Relaxed structures: Zn(0001) on Ta-ended Ta2N(0001) (ε-Fe2N structure)

The metal film is strained to fit the substrate, and the learned potential PET-MAD placed it. DFT then relaxed the substrate's upper half and the film's two nearest planes, with the rest of the film rigid.

The strained film alone (52 Zn atoms), relaxed in r2SCAN+rVV10:
52
Lattice="-7.9184 4.5717 0 -7.9184 -4.5717 0 0 0 29.2718" pbc="T T F"
Zn -6.143 1.512 16.278
Zn -7.356 -2.704 16.387
Zn -9.79 -2.002 16.381
Zn -3.094 -1.651 16.387
Zn -12.237 -1.295 16.42
Zn -5.526 -0.945 16.421
Zn -14.674 -0.59 16.403
Zn -7.964 -0.244 16.382
Zn -1.27 0.11 16.386
Zn -10.406 0.455 16.414
Zn -3.703 0.819 16.38
Zn -12.839 1.165 16.401
Zn -8.578 2.216 16.398
Zn -8.785 -3.056 18.891
Zn -11.224 -2.358 18.873
Zn -4.523 -2.001 18.888
Zn -6.963 -1.296 18.878
Zn -9.396 -0.597 18.883
Zn -2.696 -0.246 18.876
Zn -11.831 0.109 18.91
Zn -5.132 0.461 18.887
Zn -14.267 0.816 18.89
Zn -7.564 1.163 18.887
Zn -10.004 1.864 18.886
Zn -5.743 2.916 18.883
Zn -8.178 3.623 18.871
Zn -7.362 -2.705 21.327
Zn -9.798 -2.001 21.327
Zn -3.098 -1.65 21.327
Zn -12.235 -1.298 21.327
Zn -5.534 -0.946 21.327
Zn -14.671 -0.595 21.327
Zn -7.971 -0.243 21.327
Zn -1.271 0.109 21.327
Zn -10.407 0.46 21.327
Zn -3.707 0.812 21.327
Zn -12.844 1.164 21.327
Zn -6.143 1.515 21.327
Zn -8.58 2.219 21.327
Zn -8.783 -3.056 23.698
Zn -11.219 -2.353 23.698
Zn -4.519 -2.001 23.698
Zn -6.956 -1.298 23.698
Zn -9.392 -0.595 23.698
Zn -2.692 -0.243 23.698
Zn -11.828 0.109 23.698
Zn -5.128 0.46 23.698
Zn -14.265 0.812 23.698
Zn -7.565 1.164 23.698
Zn -10.001 1.867 23.698
Zn -5.737 2.922 23.698
Zn -8.174 3.625 23.698

The substrate's slab alone (18 N and 36 Ta atoms), relaxed in r2SCAN+rVV10:
54
Lattice="-7.9184 4.5717 0 -7.9184 -4.5717 0 0 0 29.2718" pbc="T T F"
N -5.279 -3.048 5.5
N -7.918 -1.524 5.5
N -2.639 -1.524 5.5
N -7.918 1.523 5.5
N -2.639 1.524 5.5
N -5.278 3.048 5.5
Ta -7.015 -3.008 6.427
Ta -9.654 -1.565 6.427
Ta -4.375 -1.565 6.427
Ta -12.363 0 6.427
Ta -7.084 0 6.427
Ta -1.805 0 6.427
Ta -9.655 1.564 6.427
Ta -4.376 1.564 6.427
Ta -7.015 3.007 6.427
N -10.558 0 7.675
N -5.279 0 7.675
N 0 0 7.675
Ta -8.798 -3.049 8.859
Ta -11.437 -1.523 8.859
Ta -6.158 -1.523 8.859
Ta -14.078 0 8.859
Ta -8.799 0 8.859
Ta -3.52 0 8.859
Ta -11.437 1.523 8.859
Ta -6.158 1.523 8.859
Ta -8.798 3.049 8.859
N -5.279 -3.048 10.122
N -7.919 -1.524 10.122
N -2.64 -1.524 10.122
N -7.918 1.524 10.122
N -2.639 1.524 10.122
N -5.279 3.047 10.122
Ta -7.045 -3.059 11.36
Ta -9.684 -1.514 11.36
Ta -4.405 -1.514 11.36
Ta -12.306 -0.001 11.358
Ta -7.027 -0.001 11.358
Ta -1.748 -0.001 11.358
Ta -9.684 1.513 11.36
Ta -4.405 1.513 11.36
Ta -7.045 3.058 11.36
N -10.559 0 12.604
N -5.28 0 12.604
N -0.001 0 12.604
Ta -8.843 -2.976 13.722
Ta -11.482 -1.596 13.722
Ta -6.203 -1.596 13.722
Ta -13.997 0 13.725
Ta -8.718 0 13.725
Ta -3.439 0 13.725
Ta -11.482 1.596 13.722
Ta -6.203 1.595 13.722
Ta -8.843 2.976 13.722

The strained film alone (52 Zn atoms), relaxed in r2SCAN+rVV10:
52
Lattice="-7.9184 4.5717 0 -7.9184 -4.5717 0 0 0 29.2718" pbc="T T F"
Zn -7.375 -2.742 15.84
Zn -9.811 -2.039 15.839
Zn -3.111 -1.687 15.839
Zn -12.247 -1.335 15.84
Zn -5.547 -0.984 15.84
Zn -14.684 -0.632 15.839
Zn -7.984 -0.28 15.84
Zn -1.284 0.071 15.839
Zn -10.42 0.423 15.839
Zn -3.72 0.775 15.84
Zn -12.857 1.126 15.84
Zn -6.156 1.478 15.839
Zn -8.593 2.181 15.839
Zn -8.795 -3.094 18.321
Zn -11.231 -2.39 18.321
Zn -4.531 -2.039 18.321
Zn -6.967 -1.335 18.321
Zn -9.404 -0.632 18.321
Zn -2.704 -0.28 18.321
Zn -11.84 0.071 18.321
Zn -5.14 0.423 18.321
Zn -14.277 0.775 18.321
Zn -7.577 1.126 18.321
Zn -10.013 1.83 18.321
Zn -5.749 2.885 18.321
Zn -8.186 3.588 18.321
Zn -7.372 -2.742 20.758
Zn -9.808 -2.039 20.758
Zn -3.108 -1.687 20.758
Zn -12.245 -1.336 20.758
Zn -5.544 -0.984 20.758
Zn -14.681 -0.632 20.758
Zn -7.981 -0.281 20.758
Zn -1.281 0.071 20.758
Zn -10.417 0.423 20.758
Zn -3.717 0.774 20.758
Zn -12.854 1.126 20.758
Zn -6.153 1.478 20.758
Zn -8.59 2.181 20.758
Zn -8.793 -3.094 23.128
Zn -11.229 -2.391 23.128
Zn -4.529 -2.039 23.128
Zn -6.966 -1.336 23.128
Zn -9.402 -0.632 23.128
Zn -2.702 -0.281 23.128
Zn -11.838 0.071 23.128
Zn -5.138 0.423 23.128
Zn -14.275 0.774 23.128
Zn -7.575 1.126 23.128
Zn -10.011 1.829 23.128
Zn -5.747 2.884 23.128
Zn -8.184 3.588 23.128
